Relaxed structures: P-3m1 ZrTe2(0001) on Fm-3m Cs2TeCl6(110)

11 cells of ZrTe2(0001) on 2 of Cs2TeCl6(110), with [5-4-10] along [001]; the film is strained by +3.6% and −2.9% in the plane and −0.3% along its normal. The learned potential PET-MAD placed the film on the substrate, for up to three pairs of terminations. DFT then relaxed up to 6 Å on each side of the interface, with the rest of the substrate held and the rest of the film rigid, and the same atoms of each slab alone.

The interface (60 Cl, 20 Cs, 54 Te and 22 Zr atoms), relaxed in r2SCAN+rVV10:
156
Lattice="0 10.3828 0 -14.6835 0 0 0 0 44.8" pbc="T T F"
Cl -12.825 0 6.745
Cl -9.197 0.002 6.747
Cl -5.484 0 6.745
Cl -1.855 0.002 6.747
Te -14.682 -0.001 8.446
Te -7.34 -0.001 8.446
Cl -7.343 2.558 8.516
Cl -0.001 2.558 8.516
Cl -7.346 7.821 8.506
Cl -0.004 7.821 8.506
Cs -11.009 2.466 8.615
Cs -3.667 2.466 8.615
Cs -11.008 7.914 8.607
Cs -3.667 7.914 8.607
Cl -9.227 5.191 10.35
Cl -1.885 5.191 10.35
Cl -12.893 10.376 10.332
Cl -9.13 10.378 10.332
Cl -5.551 10.376 10.332
Cl -1.788 10.378 10.332
Cl -12.803 5.19 10.355
Cl -5.461 5.19 10.355
Cl -11.013 2.641 12.194
Cs -7.342 2.596 12.194
Cl -3.671 2.641 12.194
Cs 0 2.596 12.194
Te -11.013 5.191 12.194
Te -3.671 5.191 12.194
Cl -11.013 7.742 12.194
Cl -3.671 7.742 12.194
Cs -7.342 7.787 12.194
Cs 0 7.787 12.194
Cl -12.816 5.191 13.997
Cl -9.209 5.191 13.997
Cl -5.474 5.191 13.997
Cl -1.868 5.191 13.997
Cl -12.88 0 14.061
Cl -9.145 0 14.061
Cl -5.539 0 14.061
Cl -1.803 0 14.061
Te -7.342 0 15.865
Te 0 0 15.865
Cs -11.013 2.596 15.865
Cl -7.342 2.55 15.865
Cs -3.671 2.596 15.865
Cl 0 2.55 15.865
Cs -11.013 7.787 15.865
Cl -7.342 7.833 15.865
Cs -3.671 7.787 15.865
Cl 0 7.833 15.865
Cl -12.88 0 17.668
Cl -9.145 0 17.668
Cl -5.539 0 17.668
Cl -1.803 0 17.668
Cl -12.816 5.191 17.732
Cl -9.209 5.191 17.732
Cl -5.474 5.191 17.732
Cl -1.868 5.191 17.732
Cl -11.02 2.642 19.515
Cs -7.339 2.59 19.532
Cl -3.672 2.64 19.535
Cs -0.009 2.582 19.541
Te -11.015 5.192 19.532
Te -3.672 5.191 19.541
Cl -11.016 7.742 19.521
Cl -3.672 7.742 19.534
Cs -7.34 7.797 19.533
Cs -0.007 7.799 19.542
Cl -12.899 0 21.316
Cl -9.159 0.01 21.281
Cl -5.532 0.003 21.335
Cl -12.816 5.194 21.362
Cl -9.22 5.189 21.366
Cl -5.465 5.192 21.372
Cl -1.884 5.19 21.376
Cl -1.823 10.377 21.36
Cs -11.032 2.534 23.111
Cs -11.016 7.859 23.132
Te -7.371 0.007 23.152
Cs -3.681 2.503 23.174
Cl -7.35 2.563 23.157
Cl -0.018 2.554 23.186
Cl -14.68 7.822 23.178
Cl -7.37 7.831 23.155
Cs -3.688 7.871 23.164
Te 0 10.379 23.189
Cl -12.771 0.007 24.834
Cl -9.275 0.034 24.801
Cl -5.545 10.375 24.887
Cl -1.847 10.356 24.911
Te -13.099 4.702 27.75
Te -9.091 5.655 27.748
Te -1.09 7.554 27.748
Te -3.753 0.009 27.838
Te -14.454 0.958 27.816
Te -10.445 1.873 27.769
Te -6.425 2.798 27.763
Te -2.422 3.747 27.758
Te -5.09 6.604 27.755
Te -11.759 8.487 27.766
Te -7.743 9.428 27.818
Zr -12.674 2.462 29.549
Zr -8.664 3.403 29.517
Zr -4.665 4.348 29.522
Zr -0.653 5.305 29.513
Zr -11.332 6.235 29.527
Zr -7.327 7.183 29.544
Zr -3.317 8.13 29.543
Zr -14.001 9.08 29.523
Zr -9.991 10.011 29.539
Zr -5.997 0.572 29.578
Zr -1.984 1.525 29.587
Te -12.231 0.225 31.301
Te -8.243 1.187 31.31
Te -4.229 2.14 31.325
Te -0.214 3.095 31.313
Te -10.892 4.012 31.294
Te -6.897 4.941 31.289
Te -2.888 5.883 31.284
Te -13.569 6.835 31.28
Te -9.569 7.769 31.297
Te -5.553 8.707 31.317
Te -1.544 9.656 31.314
Te -14.455 0.804 34.5
Te -10.451 1.748 34.5
Te -6.446 2.692 34.5
Te -2.442 3.635 34.5
Te -13.12 4.579 34.5
Te -9.116 5.523 34.5
Te -5.111 6.467 34.5
Te -1.107 7.411 34.5
Te -11.786 8.355 34.5
Te -7.781 9.299 34.5
Te -3.776 10.243 34.5
Zr -6.012 0.443 36.257
Zr -2.007 1.387 36.257
Zr -12.686 2.33 36.257
Zr -8.681 3.274 36.257
Zr -4.677 4.218 36.257
Zr -0.672 5.162 36.257
Zr -11.351 6.106 36.257
Zr -7.346 7.05 36.257
Zr -3.342 7.994 36.257
Zr -14.021 8.938 36.257
Zr -10.016 9.882 36.257
Te -12.252 0.1 38.02
Te -8.248 1.043 38.02
Te -4.243 1.987 38.02
Te -0.238 2.931 38.02
Te -10.917 3.875 38.02
Te -6.913 4.819 38.02
Te -2.908 5.763 38.02
Te -13.587 6.707 38.02
Te -9.582 7.651 38.02
Te -5.578 8.595 38.02
Te -1.573 9.539 38.02

The strained slab of P-3m1 ZrTe2(0001) alone (44 Te and 22 Zr atoms), relaxed in r2SCAN+rVV10:
66
Lattice="0 10.3828 0 -14.6835 0 0 0 0 24" pbc="T T F"
Te -14.445 0.934 6.858
Te -10.441 1.878 6.859
Te -6.436 2.823 6.858
Te -2.431 3.765 6.859
Te -13.109 4.71 6.859
Te -9.106 5.654 6.859
Te -5.101 6.596 6.859
Te -1.096 7.541 6.858
Te -11.776 8.486 6.859
Te -7.771 9.429 6.858
Te -3.765 10.374 6.858
Zr -6 0.572 8.618
Zr -1.992 1.515 8.62
Zr -12.673 2.461 8.62
Zr -8.669 3.403 8.62
Zr -4.663 4.344 8.62
Zr -0.662 5.293 8.62
Zr -11.34 6.235 8.62
Zr -7.334 7.176 8.618
Zr -3.332 8.124 8.618
Zr -14.009 9.067 8.619
Zr -10.003 10.01 8.62
Te -12.238 0.233 10.378
Te -8.233 1.177 10.377
Te -4.226 2.119 10.376
Te -0.224 3.065 10.377
Te -10.902 4.009 10.378
Te -6.897 4.952 10.377
Te -2.894 5.897 10.376
Te -13.572 6.842 10.378
Te -9.568 7.784 10.377
Te -5.561 8.727 10.377
Te -1.56 9.671 10.376
Te -14.464 0.808 13.622
Te -10.46 1.752 13.622
Te -6.455 2.695 13.622
Te -2.45 3.639 13.622
Te -13.13 4.583 13.622
Te -9.125 5.527 13.622
Te -5.12 6.471 13.622
Te -1.116 7.415 13.622
Te -11.795 8.359 13.622
Te -7.79 9.303 13.622
Te -3.785 10.247 13.622
Zr -6.021 0.446 15.379
Zr -2.016 1.39 15.379
Zr -12.695 2.334 15.379
Zr -8.69 3.278 15.379
Zr -4.686 4.222 15.379
Zr -0.681 5.166 15.379
Zr -11.36 6.11 15.379
Zr -7.356 7.054 15.379
Zr -3.351 7.998 15.379
Zr -14.03 8.942 15.379
Zr -10.025 9.885 15.379
Te -12.261 0.103 17.142
Te -8.257 1.047 17.142
Te -4.252 1.991 17.142
Te -0.247 2.935 17.142
Te -10.926 3.879 17.142
Te -6.922 4.823 17.142
Te -2.917 5.767 17.142
Te -13.596 6.711 17.142
Te -9.591 7.655 17.142
Te -5.587 8.598 17.142
Te -1.582 9.542 17.142
